Relaxed crystal structures

Sr4Ta2O9 (P21/c), relaxed in r2SCAN:
{"group": "P2_1/c", "cell": {"a": 10.125, "b": 5.775, "c": 17.974, "beta": 124.97}, "sites": [["Sr", "2a", 0, 0, 0], ["Sr", "2d", 0.5, 0.5, 0], ["Sr", "4e", 0.2561, 0.4833, 0.1039], ["Sr", "4e", 0.2315, 0.487, 0.4209], ["Sr", "4e", 0.2567, 0.5016, 0.7657], ["Ta", "4e", -0.0011, 0.4899, 0.167], ["Ta", "4e", 0.5038, -0.0073, 0.1663], ["O", "4e", 0.2462, 0.5666, 0.2402], ["O", "4e", 0.2822, 0.5964, 0.5845], ["O", "4e", 0.2218, 0.5988, 0.8918], ["O", "4e", 0.0516, 0.2165, 0.1276], ["O", "4e", 0.0496, 0.1693, 0.4358], ["O", "4e", 0.0336, 0.2254, 0.7759], ["O", "4e", 0.4674, 0.2128, 0.2511], ["O", "4e", 0.4667, 0.2257, 0.6007], ["O", "4e", 0.429, 0.1818, 0.8961]]}

SrO (R3m), relaxed in r2SCAN:
{"group": "R3m", "cell": {"a": 3.628, "c": 81.327}, "sites": [["Sr", "3a", 0, 0, 0], ["Sr", "3a", 0, 0, 0.3706], ["Sr", "3a", 0, 0, 0.7407], ["Sr", "3a", 0, 0, 0.1108], ["Sr", "3a", 0, 0, 0.481], ["Sr", "3a", 0, 0, 0.8511], ["Sr", "3a", 0, 0, 0.2212], ["Sr", "3a", 0, 0, 0.5913], ["Sr", "3a", 0, 0, 0.9615], ["O", "3a", 0, 0, 0.6856], ["O", "3a", 0, 0, 0.0557], ["O", "3a", 0, 0, 0.4258], ["O", "3a", 0, 0, 0.7959], ["O", "3a", 0, 0, 0.166], ["O", "3a", 0, 0, 0.5361], ["O", "3a", 0, 0, 0.9062], ["O", "3a", 0, 0, 0.2763], ["O", "3a", 0, 0, 0.6471]]}

Sr7Ta2O12 (R32), relaxed in r2SCAN:
{"group": "R32", "cell": {"a": 9.798, "c": 11.791}, "sites": [["Sr", "3a", 0, 0, 0], ["Sr", "9d", 0.3546, 0, 0], ["Sr", "9e", 0.6567, 0, 0.5], ["Ta", "6c", 0, 0, 0.2643], ["O", "18f", 0.1795, 0.0273, 0.8473], ["O", "18f", 0.815, 0.9716, 0.656]]}

Sr4TaO6 (R-3c), relaxed in r2SCAN:
{"group": "R-3c", "cell": {"a": 9.947, "c": 11.865}, "sites": [["Sr", "6a", 0, 0, 0.25], ["Sr", "18e", 0.3527, 0, 0.25], ["Ta", "6b", 0, 0, 0], ["O", "36f", 0.1839, 0.0297, 0.0972]]}

Sr11Ta3O18 (P-3), relaxed in r2SCAN:
{"group": "P-3", "cell": {"a": 9.849, "c": 11.814}, "sites": [["Sr", "2c", 0, 0, 0.2498], ["Sr", "2d", "2/3", "1/3", 0.5851], ["Sr", "6g", 0.3537, -0.0049, 0.2477], ["Sr", "6g", 0.0249, 0.337, 0.5824], ["Sr", "6g", 0.3275, 0.3308, 0.0816], ["Ta", "1a", 0, 0, 0], ["Ta", "1b", 0, 0, 0.5], ["Ta", "2d", "2/3", "1/3", 0.8521], ["Ta", "2d", "2/3", "1/3", 0.3174], ["O", "6g", 0.1839, 0.0256, 0.0974], ["O", "6g", 0.9664, 0.8126, 0.5974], ["O", "6g", 0.8455, 0.3605, 0.4306], ["O", "6g", 0.6885, 0.5102, 0.7384], ["O", "6g", 0.4813, 0.3011, 0.239], ["O", "6g", 0.6341, 0.1479, 0.9299]]}

Sr7Ta2O12 (P2/c), relaxed in r2SCANh:
{"group": "P2/c", "cell": {"a": 11.762, "b": 9.782, "c": 6.873, "beta": 124.73}, "sites": [["Sr", "2e", 0, 0.7522, 0.25], ["Sr", "2e", 0, 0.1081, 0.25], ["Sr", "2f", 0.5, 0.4089, 0.25], ["Sr", "4g", 0.1786, 0.5689, 0.7842], ["Sr", "4g", 0.3302, 0.9176, 0.7388], ["Ta", "4g", 0.2668, 0.752, 0.2502], ["O", "4g", 0.8585, 0.9166, 0.2911], ["O", "4g", 0.9236, 0.6475, 0.479], ["O", "4g", 0.7576, 0.6845, 0.9843], ["O", "4g", 0.6399, 0.5807, 0.2073], ["O", "4g", 0.577, 0.8577, 0.0159], ["O", "4g", 0.7484, 0.8095, 0.531]]}

Sr11Ta3O18 (C2/c), relaxed in r2SCANh:
{"group": "C2/c", "cell": {"a": 31.947, "b": 9.832, "c": 6.904, "beta": 114.43}, "sites": [["Sr", "4e", 0, 0.4094, 0.25], ["Sr", "8f", 0.0564, 0.9173, 0.7024], ["Sr", "8f", 0.1062, 0.5686, 0.6048], ["Sr", "8f", 0.1653, 0.7512, 0.0784], ["Sr", "8f", 0.1658, 0.1063, 0.0747], ["Sr", "8f", 0.225, 0.5733, 0.5533], ["Ta", "8f", 0.0772, 0.7523, 0.1698], ["Ta", "4d", 0.25, 0.75, 0], ["O", "8f", 0.1188, 0.916, 0.1673], ["O", "8f", 0.1405, 0.6486, 0.335], ["O", "8f", 0.0849, 0.6839, 0.8961], ["O", "8f", 0.0463, 0.5816, 0.1596], ["O", "8f", 0.0255, 0.8581, 0.9897], ["O", "8f", 0.0826, 0.8096, 0.4455], ["O", "8f", 0.212, 0.9208, 0.9886], ["O", "8f", 0.1912, 0.642, 0.8237], ["O", "8f", 0.2474, 0.6882, 0.2783]]}

Sr11Ta3O18 (P321), relaxed in r2SCAN:
{"group": "P321", "cell": {"a": 9.847, "c": 11.821}, "sites": [["Sr", "1a", 0, 0, 0], ["Sr", "1b", 0, 0, 0.5], ["Sr", "2d", "2/3", "1/3", 0.3339], ["Sr", "3e", 0.3539, 0, 0], ["Sr", "3f", 0.6419, 0, 0.5], ["Sr", "6g", 0.0206, 0.3326, 0.3302], ["Sr", "6g", 0.3279, 0.3366, 0.8331], ["Ta", "2c", 0, 0, 0.2483], ["Ta", "2d", "2/3", "1/3", 0.5991], ["Ta", "2d", "2/3", "1/3", 0.0692], ["O", "6g", 0.1869, 0.033, 0.8481], ["O", "6g", 0.8148, 0.9717, 0.6533], ["O", "6g", 0.8452, 0.3594, 0.1811], ["O", "6g", 0.6929, 0.5117, 0.4874], ["O", "6g", 0.4834, 0.3069, 0.9901], ["O", "6g", 0.6351, 0.1481, 0.6786]]}
